Relaxed point defects in CsTb5S8 (C2/m)

Each is one defect in a periodic cell, named by the atoms that it adds and removes. Nearby atoms may have rearranged, and its site needn't be the most stable one. Unless it was free, the lattice is the bulk crystal's, which may come from another functional.

S in place of one Tb atom (Cs4S33Tb19, charge +1), loosely relaxed in r2SCAN+rVV10:
56
Lattice="-10.1974 -5.9956 -0.1083 -7.862 1.9985 -9.4142 2.3354 -7.9942 -9.3058" pbc="T T T"
S -14.767 -10.067 -15.873
S -10.99 -7.95 -15.49
S -7.949 -5.941 -15.446
Tb -13.592 -8.038 -14.686
Tb -3.391 -6.001 -14.259
Tb -6.688 -7.959 -14.043
Tb -6.645 -4.038 -13.959
Tb -10.014 -10.002 -13.588
Tb -10.004 -5.977 -13.555
S -12.566 -9.882 -12.807
S -15.626 -7.956 -12.806
S -12.607 -5.982 -12.8
S -5.443 -9.995 -12.716
S -2.357 -8.118 -12.707
S -5.521 -6.024 -12.596
S -8.791 -11.997 -12.307
S -8.84 -7.997 -12.307
S -8.84 -3.978 -12.271
Tb -13.52 -8 -11.07
Tb -3.323 -9.996 -10.98
Tb -13.607 -4.008 -11.006
S -3.369 -5.996 -10.359
S -14.574 -6.064 -9.553
Cs -17.603 -4.059 -9.578
Cs -7.78 -10.024 -9.475
S -4.316 -7.647 -9.461
S -1.409 -6.005 -9.539
S -4.308 -4.359 -9.46
S -11.359 -8.016 -9.44
Cs -8.013 -5.978 -9.427
S -11.408 -3.975 -9.441
S -1.197 -9.986 -9.323
Cs -8.302 -1.914 -9.268
Tb -12.372 -5.982 -7.979
Tb -12.427 -2.008 -7.955
Tb -2.086 -8.065 -7.769
Tb -2.07 -3.931 -7.775
S -6.885 -8.007 -6.598
S -6.901 -3.984 -6.587
S -6.901 0.068 -6.467
S -10.296 -6.007 -6.165
S -3.106 -5.992 -6.069
S -13.361 -4.009 -6.146
S -10.319 -1.973 -6.149
S -3.12 -2.041 -6.1
S -0.061 -4.069 -6.042
Tb -5.72 -5.996 -5.299
Tb -5.717 -1.963 -5.286
Tb -9.016 -8.001 -4.82
Tb -9.035 -3.981 -4.819
Tb -12.334 -5.992 -4.285
Tb -2.134 -3.997 -4.16
S -7.769 -5.987 -3.46
S -4.741 -4.01 -3.388
S -0.911 -2.003 -2.925
S -6.745 -3.933 -0.156

S in place of one Tb atom (Cs4S33Tb19, charge -1), loosely relaxed in r2SCAN+rVV10:
56
Lattice="-10.1974 -5.9956 -0.1083 -7.862 1.9985 -9.4142 2.3354 -7.9942 -9.3058" pbc="T T T"
S -14.779 -10.062 -15.909
S -10.979 -7.935 -15.504
S -8.026 -5.945 -15.515
Tb -13.596 -7.991 -14.781
Tb -3.386 -6.009 -14.274
Tb -6.726 -7.944 -14.16
Tb -6.674 -4.052 -14.035
Tb -10.014 -5.986 -13.662
Tb -10.017 -9.95 -13.645
S -12.567 -9.825 -12.944
S -5.522 -10.001 -12.794
S -15.608 -8.016 -12.784
S -12.613 -5.984 -12.848
S -2.43 -8.149 -12.704
S -5.526 -6.043 -12.69
S -8.83 -7.966 -12.351
S -8.843 -11.974 -12.348
S -8.85 -4.007 -12.302
Tb -13.432 -8.03 -11.097
Tb -13.573 -4.026 -11.013
Tb -3.609 -9.943 -10.843
S -2.642 -5.918 -10.196
S -14.517 -6.119 -9.57
Cs -7.345 -6.028 -9.629
Cs -17.75 -4.027 -9.572
S -14.667 -2.119 -9.558
S -3.959 -4.407 -9.529
Cs -7.883 -9.974 -9.41
S -1.309 -9.91 -9.376
S -11.289 -7.958 -9.428
S -11.389 -3.936 -9.434
Cs -8.323 -1.966 -9.28
S -4.739 -8.405 -9.125
S -0.85 -5.886 -9.125
Tb -2.411 -7.897 -8.006
Tb -12.325 -5.937 -7.973
Tb -12.485 -1.923 -8.013
Tb -2.005 -3.848 -7.728
S -6.921 -3.983 -6.616
S -7.044 -7.937 -6.48
S -6.885 0.051 -6.517
S -13.364 -3.999 -6.157
S -10.341 -1.997 -6.228
S -10.339 -6.056 -6.09
S -3.165 -5.931 -6.084
S -3.135 -2.01 -6.07
S -0.077 -3.99 -5.917
Tb -5.762 -5.968 -5.272
Tb -5.742 -1.972 -5.253
Tb -9.082 -3.986 -4.86
Tb -9.028 -7.991 -4.65
Tb -12.415 -5.986 -4.27
Tb -2.199 -4.011 -4.121
S -7.804 -5.925 -3.402
S -4.8 -4.016 -3.399
S -1.011 -1.996 -2.863

S in place of one Tb atom (Cs4S33Tb19, charge -3), relaxed in r2SCAN+rVV10:
56
Lattice="-10.1974 -5.9956 -0.1083 -7.862 1.9985 -9.4142 2.3354 -7.9942 -9.3058" pbc="T T T"
S -9.005 -8.014 -18.677
S -14.928 -9.768 -16.017
S -10.979 -7.958 -15.468
S -7.93 -5.971 -15.446
S -4.042 -7.254 -15.203
Tb -13.581 -8.086 -14.676
Tb -6.595 -4.017 -14.067
Tb -6.559 -7.872 -14.045
Tb -10.023 -9.999 -13.557
Tb -9.994 -6.005 -13.614
S -15.608 -7.945 -12.787
S -12.568 -5.941 -12.754
S -12.562 -9.851 -12.703
S -5.418 -9.944 -12.685
S -2.266 -8.141 -12.455
S -8.884 -3.972 -12.354
S -8.766 -11.976 -12.255
S -8.807 -7.968 -12.31
S -5.757 -5.891 -12.344
Tb -3.411 -5.987 -11.076
Tb -13.495 -7.963 -10.962
Tb -13.547 -3.974 -10.951
Tb -3.378 -10.001 -10.806
Cs -7.531 -2.199 -9.833
S -14.57 -5.966 -9.487
S -14.56 -2.029 -9.457
S -4.341 -7.959 -9.393
S -11.322 -7.931 -9.351
Cs -7.752 -6.035 -9.417
S -1.161 -5.936 -9.355
Cs -17.791 -3.987 -9.39
S -11.325 -3.985 -9.417
S -4.338 -3.968 -9.426
Cs -8.151 -9.948 -9.309
Tb -2.104 -7.951 -7.906
Tb -12.371 -5.905 -7.89
Tb -2.168 -3.979 -7.87
Tb -12.326 -2.029 -7.887
S -7.517 -0.628 -6.955
S -6.884 -7.957 -6.484
S -6.878 -4 -6.479
S -10.248 -5.987 -6.114
S -3.121 -5.976 -6.066
S -13.253 -3.987 -6.085
S -0.117 -3.969 -5.994
S -10.325 -1.966 -6.036
S -3.144 -1.964 -6.035
Tb -5.691 -5.969 -5.207
Tb -5.744 -1.787 -5.247
Tb -9.013 -7.979 -4.765
Tb -9.006 -3.945 -4.769
Tb -12.357 -5.918 -4.265
Tb -2.161 -3.953 -4.186
S -7.765 -5.965 -3.369
S -4.746 -3.98 -3.36
S -0.93 -1.978 -2.903

S in place of one Tb atom (Cs4S33Tb19, charge -5), relaxed in r2SCAN+rVV10:
56
Lattice="-10.1974 -5.9956 -0.1083 -7.862 1.9985 -9.4142 2.3354 -7.9942 -9.3058" pbc="T T T"
Tb -10.53 -9.769 -17.303
S -14.696 -10.068 -15.94
S -7.959 -5.925 -15.461
S -10.628 -7.936 -15.208
Tb -13.362 -7.921 -14.981
Tb -6.681 -7.914 -14.157
Tb -3.358 -5.959 -14.223
Tb -6.623 -3.95 -14.173
Tb -9.912 -5.941 -13.562
Tb -9.951 -9.935 -13.55
S -15.549 -7.91 -13.006
S -12.56 -5.941 -12.951
S -12.538 -9.796 -12.927
S -5.471 -9.946 -12.776
S -2.359 -8.123 -12.782
S -5.551 -5.928 -12.769
S -8.768 -12.006 -12.337
S -8.771 -3.868 -12.333
S -8.707 -7.943 -12.231
Tb -13.626 -8.055 -11.061
Tb -13.446 -4.011 -11.096
Tb -3.685 -9.695 -10.696
S -3.891 -7.237 -9.917
Cs -6.966 -5.924 -9.682
S -14.524 -5.941 -9.622
S -11.346 -7.945 -9.527
Cs -17.951 -3.945 -9.525
S -1.28 -10.037 -9.382
S -11.451 -3.822 -9.354
Cs -8.095 -9.926 -9.275
S -4.438 -3.684 -9.277
Cs -8.395 -1.989 -9.238
S -0.672 -6.009 -9.011
S -4.604 -9.701 -8.093
Tb -12.345 -5.96 -8.058
Tb -2.131 -4.105 -8.08
Tb -2.288 -7.937 -7.982
S -6.988 -7.827 -6.599
S -6.933 -3.927 -6.573
S -6.85 0.076 -6.512
S -10.314 -5.949 -6.184
S -13.368 -3.952 -6.154
S -10.322 -1.979 -6.184
S -3.109 -5.949 -6.085
S -0.09 -3.909 -6.081
S -3.076 -1.969 -6.136
Tb -5.706 -5.915 -5.307
Tb -5.648 -1.943 -5.249
Tb -9.004 -7.946 -4.821
Tb -9.045 -3.942 -4.837
Tb -12.377 -5.965 -4.353
Tb -2.139 -3.931 -4.301
S -7.749 -5.946 -3.494
S -4.713 -3.96 -3.471
S -0.953 -1.954 -2.938
S -6.92 -4.2 -0.472

S in place of one Tb atom (Cs4S33Tb19, charge -2, atomic moments summing to 0.6 μB), relaxed in r2SCAN+rVV10:
56
Lattice="-10.1974 -5.9956 -0.1083 -7.862 1.9985 -9.4142 2.3354 -7.9942 -9.3058" pbc="T T T"
S -14.778 -10.048 -15.916
S -11 -7.959 -15.509
S -8.028 -6.006 -15.455
Tb -13.598 -8.002 -14.718
Tb -3.409 -5.998 -14.258
Tb -6.715 -7.955 -14.092
Tb -6.717 -4.037 -14.088
Tb -10.061 -9.97 -13.646
Tb -10.045 -6.001 -13.624
S -12.607 -9.832 -12.887
S -15.674 -7.982 -12.858
S -5.494 -10.008 -12.764
S -2.417 -8.156 -12.77
S -12.645 -5.977 -12.842
S -5.554 -5.994 -12.69
S -8.878 -11.987 -12.354
S -8.857 -7.998 -12.335
S -8.873 -3.991 -12.332
Tb -13.655 -8.076 -10.996
Tb -13.575 -4.007 -11.021
Tb -3.486 -9.919 -10.883
S -2.34 -5.981 -9.876
S -14.57 -5.991 -9.551
Cs -7.284 -5.992 -9.641
Cs -17.758 -4.03 -9.589
Cs -7.752 -9.954 -9.456
S -11.39 -8.029 -9.487
S -1.226 -9.969 -9.364
S -11.38 -3.963 -9.447
Cs -8.206 -2.02 -9.315
S -4.584 -8.258 -9.23
S -4.518 -3.808 -9.215
S -0.489 -5.997 -8.957
Tb -2.251 -7.92 -7.96
Tb -12.339 -6.009 -8.025
Tb -12.436 -1.967 -7.996
Tb -2.179 -4.045 -7.924
S -6.985 -4.015 -6.554
S -6.99 -7.968 -6.537
S -6.912 0.051 -6.5
S -10.333 -6.01 -6.154
S -13.392 -4.006 -6.172
S -10.331 -1.991 -6.183
S -3.167 -5.991 -6.081
S -3.127 -2.025 -6.11
S -0.135 -3.994 -6.015
Tb -5.761 -5.994 -5.269
Tb -5.727 -1.993 -5.302
Tb -9.074 -8 -4.78
Tb -9.09 -3.989 -4.806
Tb -12.408 -6.002 -4.329
Tb -2.187 -3.992 -4.22
S -7.818 -5.98 -3.42
S -4.781 -4.014 -3.429
S -1 -2.001 -2.911
S -6.757 -4.041 -0.154

S in place of one Tb atom (Cs4S33Tb19, charge -4, atomic moments summing to 0.6 μB), loosely relaxed in r2SCAN+rVV10:
56
Lattice="-10.1974 -5.9956 -0.1083 -7.862 1.9985 -9.4142 2.3354 -7.9942 -9.3058" pbc="T T T"
Tb -10.432 -9.794 -17.317
S -14.675 -10.032 -15.955
S -7.947 -5.929 -15.453
S -10.671 -7.943 -15.243
Tb -13.396 -7.88 -14.974
Tb -3.347 -5.945 -14.235
Tb -6.616 -3.933 -14.163
Tb -6.667 -7.92 -14.131
Tb -9.925 -5.935 -13.564
Tb -9.951 -9.933 -13.544
S -15.537 -7.897 -13.009
S -12.541 -9.78 -12.948
S -12.563 -5.935 -12.945
S -5.461 -9.95 -12.75
S -2.382 -8.102 -12.731
S -5.533 -5.916 -12.75
S -8.762 -11.999 -12.335
S -8.763 -3.878 -12.334
S -8.716 -7.928 -12.243
Tb -13.625 -8.086 -11.056
Tb -13.45 -4.037 -11.09
Tb -3.586 -9.846 -10.757
S -4.074 -7.397 -9.795
Cs -7.15 -5.859 -9.67
S -14.519 -5.968 -9.618
Cs -17.876 -3.958 -9.565
S -11.353 -7.948 -9.52
S -1.208 -10.04 -9.391
S -11.426 -3.854 -9.351
Cs -8.131 -9.914 -9.292
S -4.419 -3.784 -9.323
Cs -8.353 -1.965 -9.242
S -0.783 -6.025 -9.113
S -4.594 -9.503 -8.24
Tb -2.145 -4.096 -8.069
Tb -2.196 -7.966 -7.963
Tb -12.347 -5.979 -8.032
S -6.993 -7.797 -6.607
S -6.927 -3.911 -6.575
S -6.852 0.099 -6.509
S -10.319 -5.942 -6.16
S -13.353 -3.942 -6.153
S -10.329 -1.969 -6.188
S -3.111 -5.96 -6.093
S -0.09 -3.912 -6.084
S -3.089 -1.974 -6.11
Tb -5.707 -5.897 -5.306
Tb -5.665 -1.921 -5.255
Tb -9.004 -7.938 -4.822
Tb -9.038 -3.93 -4.838
Tb -12.39 -5.954 -4.328
Tb -2.135 -3.939 -4.289
S -7.748 -5.936 -3.485
S -4.717 -3.937 -3.44
S -0.946 -1.954 -2.947
S -6.877 -4.22 -0.396

Cs in place of one S atom (Cs5S31Tb20, charge +1), relaxed in r2SCAN+rVV10:
56
Lattice="-10.1974 -5.9956 -0.1083 -7.862 1.9985 -9.4142 2.3354 -7.9942 -9.3058" pbc="T T T"
Tb -10.417 -9.951 -17.204
S -14.842 -9.992 -15.929
S -11.048 -7.962 -15.405
S -7.974 -5.971 -15.419
Tb -13.649 -7.975 -14.685
Tb -3.442 -6.009 -14.569
Tb -6.765 -8.023 -14.131
Tb -6.704 -3.993 -14.015
Tb -10.045 -10.005 -13.577
Tb -10.041 -5.982 -13.587
S -12.638 -9.974 -12.822
S -15.64 -7.944 -12.836
S -12.621 -5.926 -12.779
S -5.498 -9.978 -12.736
S -2.463 -8.028 -12.701
S -5.447 -6.035 -12.715
S -8.853 -11.992 -12.273
S -8.843 -7.984 -12.319
S -8.844 -3.997 -12.245
Tb -13.474 -7.978 -11.025
Tb -13.777 -3.961 -10.977
Tb -3.453 -9.998 -10.884
Tb -3.289 -5.998 -10.906
Cs -7.148 -6.312 -9.692
Cs -7.184 -1.738 -9.713
S -14.643 -6.032 -9.6
S -4.621 -11.931 -9.471
S -4.321 -3.988 -9.461
S -4.296 -7.976 -9.397
S -11.366 -7.844 -9.357
S -11.452 -0.178 -9.402
Cs -8.125 -10.038 -9.339
S -1.126 -5.991 -9.302
Cs 2.05 -7.985 -9.224
Cs -9.709 -4.001 -8.938
Tb -2.115 -8.028 -7.865
Tb -12.664 -6.026 -7.864
Tb -2.151 -3.967 -7.86
S -6.962 -7.972 -6.557
S -6.996 -4.009 -6.574
S -6.955 -0.016 -6.559
S -10.403 -5.959 -6.156
S -10.414 -2.036 -6.176
S -3.157 -5.997 -6.074
S -13.381 -4.008 -6.062
S -0.145 -4.036 -5.996
S -3.201 -2.035 -6.012
Tb -5.758 -5.982 -5.264
Tb -5.798 -2.021 -5.253
Tb -9.107 -7.978 -4.832
Tb -9.105 -3.988 -4.739
Tb -12.399 -5.974 -4.249
Tb -2.203 -4.007 -4.156
S -7.86 -6.006 -3.436
S -4.805 -4.027 -3.352
S -0.99 -2.009 -2.908

Cs in place of one S atom (Cs5S31Tb20, charge +3), loosely relaxed in r2SCAN+rVV10:
56
Lattice="-10.1974 -5.9956 -0.1083 -7.862 1.9985 -9.4142 2.3354 -7.9942 -9.3058" pbc="T T T"
Tb -10.357 -9.708 -17.04
S -14.796 -9.991 -15.939
S -11.041 -7.853 -15.386
S -7.949 -5.966 -15.402
Tb -13.652 -7.966 -14.688
Tb -3.386 -6.014 -14.617
Tb -6.719 -7.992 -14.103
Tb -6.653 -4.004 -14.006
Tb -9.993 -5.946 -13.567
Tb -10.006 -9.982 -13.497
S -12.604 -9.981 -12.848
S -15.614 -7.919 -12.83
S -12.608 -5.888 -12.81
S -5.482 -10.01 -12.721
S -2.425 -8.025 -12.734
S -5.393 -6.035 -12.732
S -8.814 -11.99 -12.284
S -8.817 -7.966 -12.304
S -8.802 -3.992 -12.19
Tb -13.929 -3.972 -11.224
Tb -13.424 -7.971 -11.045
Tb -3.384 -10.007 -10.895
Tb -3.28 -6.001 -10.927
Cs -7.14 -6.243 -9.674
Cs -7.138 -1.752 -9.659
S -14.467 -5.927 -9.571
S -4.262 -3.964 -9.469
S -14.585 -2.055 -9.547
Cs -7.94 -10.051 -9.399
S -4.262 -8 -9.412
S -1.06 -5.997 -9.386
S -11.39 -0.145 -9.382
S -11.322 -7.856 -9.343
Cs 2.038 -8.004 -9.186
Cs -10.037 -4.003 -9.025
Tb -2.066 -7.941 -7.883
Tb -2.073 -4.049 -7.899
Tb -12.655 -6.282 -7.706
S -6.958 -7.99 -6.6
S -7.032 -3.985 -6.64
S -6.928 -0.023 -6.562
S -10.422 -5.968 -6.165
S -13.307 -3.998 -6.225
S -10.418 -1.992 -6.178
S -3.118 -5.997 -6.084
S -0.12 -4.09 -6.002
S -3.199 -2.154 -5.981
Tb -5.74 -5.979 -5.403
Tb -5.818 -2.037 -5.259
Tb -9.108 -8.031 -4.901
Tb -9.108 -3.955 -4.804
Tb -12.349 -5.999 -4.174
Tb -2.16 -4.049 -4.148
S -7.898 -6.006 -3.567
S -4.784 -4.063 -3.385
S -0.947 -2.035 -2.918

Cs in place of one S atom (Cs5S31Tb20, charge +2, atomic moments summing to 0.5 μB), relaxed in r2SCAN+rVV10:
56
Lattice="-10.1974 -5.9956 -0.1083 -7.862 1.9985 -9.4142 2.3354 -7.9942 -9.3058" pbc="T T T"
Tb -10.369 -9.873 -17.15
S -14.807 -9.991 -15.938
S -11.028 -7.93 -15.421
S -7.955 -5.967 -15.424
Tb -13.63 -7.972 -14.694
Tb -3.42 -6.015 -14.592
Tb -6.737 -8.01 -14.132
Tb -6.672 -3.998 -14.021
Tb -10.007 -5.968 -13.586
Tb -10.017 -9.992 -13.55
S -12.613 -9.98 -12.836
S -15.616 -7.934 -12.841
S -12.6 -5.915 -12.798
S -5.476 -9.982 -12.735
S -2.434 -8.027 -12.72
S -5.415 -6.037 -12.726
S -8.832 -11.993 -12.286
S -8.821 -7.981 -12.323
S -8.815 -3.991 -12.24
Tb -13.816 -3.959 -11.069
Tb -13.446 -7.976 -11.043
Tb -3.413 -10 -10.893
Tb -3.268 -6.002 -10.92
Cs -7.114 -6.294 -9.697
Cs -7.136 -1.735 -9.711
S -14.57 -5.992 -9.586
S -4.53 -11.971 -9.454
S -4.282 -3.981 -9.471
Cs -8.002 -10.054 -9.378
S -4.273 -7.987 -9.411
S -11.336 -7.848 -9.366
S -11.413 -0.172 -9.398
S -1.085 -5.992 -9.341
Cs 2.025 -8 -9.201
Cs -9.739 -4.001 -8.96
Tb -2.086 -7.997 -7.884
Tb -2.097 -3.998 -7.886
Tb -12.626 -6.117 -7.822
S -6.94 -7.979 -6.578
S -6.995 -4.001 -6.598
S -6.935 -0.023 -6.566
S -10.394 -5.955 -6.163
S -10.403 -2.03 -6.182
S -3.122 -5.998 -6.083
S -13.354 -4.006 -6.127
S -0.113 -4.052 -6.01
S -3.18 -2.06 -6.02
Tb -5.732 -5.982 -5.318
Tb -5.788 -2.029 -5.267
Tb -9.085 -7.997 -4.867
Tb -9.087 -3.976 -4.758
Tb -12.365 -5.994 -4.223
Tb -2.168 -4.021 -4.171
S -7.843 -6.006 -3.482
S -4.777 -4.033 -3.374
S -0.955 -2.02 -2.924

Cs in place of one Tb atom (Cs5S32Tb19, charge -2), loosely relaxed in r2SCAN+rVV10:
56
Lattice="-10.1974 -5.9956 -0.1083 -7.862 1.9985 -9.4142 2.3354 -7.9942 -9.3058" pbc="T T T"
S -15.215 -9.442 -16.086
Cs -13.48 -11.961 -15.77
S -11.022 -8.011 -15.463
S -7.983 -5.999 -15.425
Tb -13.638 -8.007 -14.644
Tb -6.645 -7.961 -14.019
Tb -6.719 -3.989 -14.049
Tb -10.003 -10.009 -13.559
Tb -10.025 -6.004 -13.589
S -12.57 -9.892 -12.779
S -15.641 -8.003 -12.716
S -12.601 -5.979 -12.728
S -5.515 -5.942 -12.668
S -5.464 -10.018 -12.626
S -2.376 -8.117 -12.648
S -8.835 -7.972 -12.3
S -8.879 -3.996 -12.299
S -8.807 -12.019 -12.245
Tb -3.339 -5.997 -11.079
Tb -13.525 -8.011 -10.952
Tb -13.613 -4.002 -10.9
Tb -3.387 -10.012 -10.835
Cs -7.672 -2.105 -9.577
Cs -7.911 -9.854 -9.518
S -4.377 -7.956 -9.455
Cs -7.533 -5.988 -9.501
S -11.294 -3.994 -9.49
S -11.292 -8.039 -9.414
S -14.473 -6.008 -9.385
S -4.345 -4.033 -9.436
S -14.515 -2.019 -9.37
S -1.145 -9.944 -9.298
S -1.173 -6.008 -9.323
Cs 1.95 -7.986 -9.169
Tb -12.155 -5.987 -7.943
Tb -2.157 -4.014 -7.853
Tb -12.184 -2.01 -7.936
Tb -2.221 -7.967 -7.848
S -7.29 -0.51 -6.675
S -6.905 -7.916 -6.46
S -6.917 -4.086 -6.474
S -10.171 -6.088 -6.083
S -12.829 -4.03 -6.124
S -3.161 -1.984 -6.053
S -3.164 -5.991 -6.025
S -10.274 -1.954 -6.036
S -0.203 -3.942 -5.943
Tb -5.774 -1.994 -5.235
Tb -5.723 -5.999 -5.133
Tb -9.013 -8.029 -4.688
Tb -9.042 -3.997 -4.746
Tb -12.355 -5.996 -4.286
Tb -2.182 -3.968 -4.134
S -7.81 -5.988 -3.302
S -4.764 -4.012 -3.313
S -0.952 -1.994 -2.845

Cs in place of one Tb atom (Cs5S32Tb19, charge -1, atomic moments summing to 0.7 μB), relaxed in r2SCAN+rVV10:
56
Lattice="-10.1974 -5.9956 -0.1083 -7.862 1.9985 -9.4142 2.3354 -7.9942 -9.3058" pbc="T T T"
S -15.11 -9.578 -16.094
Cs -13.483 -12.219 -15.802
S -10.976 -8.002 -15.465
S -7.979 -6.034 -15.383
Tb -13.61 -8.042 -14.674
Tb -6.698 -3.992 -14.085
Tb -6.721 -7.918 -13.805
Tb -10.033 -9.969 -13.57
Tb -10.041 -5.966 -13.58
S -12.558 -9.898 -12.774
S -15.618 -8.005 -12.756
S -2.406 -8.108 -12.686
S -12.611 -5.97 -12.737
S -5.477 -10.032 -12.585
S -5.498 -5.917 -12.648
S -8.83 -11.982 -12.262
S -8.867 -3.967 -12.316
S -8.905 -7.96 -12.237
Tb -3.329 -5.997 -11.051
Tb -13.514 -7.997 -10.967
Tb -13.6 -4 -10.894
Tb -3.387 -9.984 -10.812
Cs -7.561 -2.099 -9.688
S -11.273 -3.979 -9.505
Cs -7.977 -9.871 -9.44
S -11.288 -8.022 -9.416
S -4.359 -7.944 -9.424
S -14.491 -6.004 -9.376
Cs -7.619 -5.972 -9.446
S -4.336 -4.014 -9.446
S -14.489 -2.015 -9.366
S -1.118 -9.913 -9.33
S -1.158 -5.975 -9.324
Cs 1.952 -7.965 -9.239
Tb -12.141 -5.973 -7.973
Tb -12.157 -1.967 -7.984
Tb -2.179 -7.947 -7.851
Tb -2.165 -3.996 -7.855
S -7.582 -0.626 -6.648
S -6.909 -7.949 -6.472
S -6.924 -4.081 -6.462
S -10.2 -6.066 -6.079
S -12.8 -3.926 -6.139
S -10.137 -1.952 -6.101
S -3.192 -1.934 -6.066
S -3.154 -5.98 -6.025
S -0.184 -3.942 -5.962
Tb -5.719 -6.027 -5.156
Tb -5.781 -2.057 -5.182
Tb -9.011 -8.031 -4.704
Tb -9.034 -4.032 -4.693
Tb -12.36 -5.989 -4.274
Tb -2.185 -3.959 -4.15
S -7.791 -6.006 -3.299
S -4.782 -3.999 -3.329
S -0.957 -1.983 -2.863

Tb in place of one S atom (Cs4S31Tb21, charge +1), relaxed in r2SCAN+rVV10:
56
Lattice="-10.1974 -5.9956 -0.1083 -7.862 1.9985 -9.4142 2.3354 -7.9942 -9.3058" pbc="T T T"
S -12.237 -9.95 -18.714
S -14.805 -9.965 -15.897
S -11.038 -8.028 -15.55
S -7.857 -5.975 -15.527
Tb -13.609 -8.004 -14.627
Tb -3.415 -5.973 -14.519
Tb -6.725 -7.921 -13.986
Tb -10.082 -5.967 -13.975
Tb -6.729 -3.998 -14.045
Tb -10.039 -9.906 -13.565
S -12.62 -9.923 -12.755
S -15.686 -7.951 -12.796
S -2.42 -7.976 -12.664
S -5.491 -9.954 -12.647
S -12.519 -5.927 -12.635
S -5.455 -5.936 -12.628
S -8.854 -11.918 -12.29
S -8.936 -4.061 -12.27
S -8.987 -7.784 -12.234
Tb -13.728 -7.983 -10.936
Tb -3.299 -5.974 -10.867
Tb -13.849 -3.982 -10.911
Tb -3.408 -9.984 -10.842
Tb -10.505 -5.771 -10.826
Cs -7.701 -9.989 -9.458
S -4.323 -7.954 -9.395
S -11.42 -7.866 -9.407
S -14.729 -6.008 -9.441
S -4.362 -3.997 -9.364
Cs -7.713 -1.92 -9.415
Cs -7.154 -6.001 -9.303
S -1.098 -5.927 -9.312
Cs 2.112 -7.973 -9.204
Tb -12.304 -1.965 -7.961
Tb -2.068 -7.989 -7.898
Tb -12.554 -5.948 -7.825
Tb -2.129 -3.974 -7.842
S -6.898 -7.962 -6.454
S -6.925 -3.98 -6.475
S -6.959 0.027 -6.451
S -10.356 -5.948 -6.122
S -3.21 -5.917 -6.138
S -13.345 -3.931 -6.119
S -10.313 -1.926 -6.085
S -0.144 -4.011 -5.971
S -3.163 -2.002 -6.004
Tb -5.761 -1.974 -5.188
Tb -5.742 -5.953 -5.141
Tb -9.089 -7.972 -4.793
Tb -9.075 -3.951 -4.753
Tb -12.353 -5.943 -4.225
Tb -2.227 -3.97 -4.154
S -7.88 -5.975 -3.383
S -4.803 -4.012 -3.291
S -0.989 -1.995 -2.897
S -3.466 -2.044 -0.068

Tb in place of one S atom (Cs4S31Tb21, charge +3), loosely relaxed in r2SCAN+rVV10:
56
Lattice="-10.1974 -5.9956 -0.1083 -7.862 1.9985 -9.4142 2.3354 -7.9942 -9.3058" pbc="T T T"
S -12.224 -9.954 -18.691
S -14.837 -9.966 -15.89
S -11.011 -7.993 -15.548
S -7.859 -5.967 -15.513
Tb -13.6 -8.015 -14.666
Tb -3.415 -5.969 -14.524
Tb -6.699 -7.945 -13.982
Tb -10.026 -5.978 -14.013
Tb -6.695 -3.972 -14.019
Tb -10.058 -9.918 -13.52
S -12.649 -9.915 -12.764
S -15.67 -7.909 -12.836
S -5.498 -9.972 -12.656
S -2.438 -7.971 -12.676
S -12.467 -5.932 -12.587
S -5.459 -5.942 -12.632
S -8.841 -11.905 -12.279
S -9.026 -7.744 -12.201
S -8.992 -4.101 -12.215
Tb -3.413 -9.999 -10.854
Tb -13.778 -7.995 -10.946
Tb -3.304 -5.965 -10.88
Tb -13.885 -3.964 -10.912
Tb -10.543 -5.778 -10.734
S -14.779 -6.006 -9.471
Cs -7.694 -9.995 -9.443
S -4.276 -7.965 -9.385
S -11.44 -7.83 -9.382
S -1.071 -5.897 -9.367
Cs -7.769 -1.905 -9.378
Cs 2.221 -7.968 -9.254
Cs -7.048 -6.017 -9.326
S -4.338 -3.997 -9.342
Tb -1.995 -7.973 -8.03
Tb -12.292 -1.962 -7.948
Tb -12.7 -5.962 -7.78
Tb -2.124 -4.001 -7.82
S -6.875 -7.962 -6.47
S -6.947 -3.973 -6.495
S -6.97 0.025 -6.438
S -10.421 -5.935 -6.159
S -3.176 -5.981 -6.13
S -13.343 -3.911 -6.095
S -10.338 -1.916 -6.05
S -3.164 -2.024 -5.983
S -0.169 -4.027 -5.935
Tb -5.75 -5.919 -5.201
Tb -5.766 -1.985 -5.196
Tb -9.091 -7.947 -4.852
Tb -9.099 -3.967 -4.771
Tb -12.352 -5.948 -4.17
Tb -2.224 -3.95 -4.106
S -7.846 -5.994 -3.422
S -4.819 -4.025 -3.311
S -0.953 -1.999 -2.897
S -3.441 -2.073 -0.093
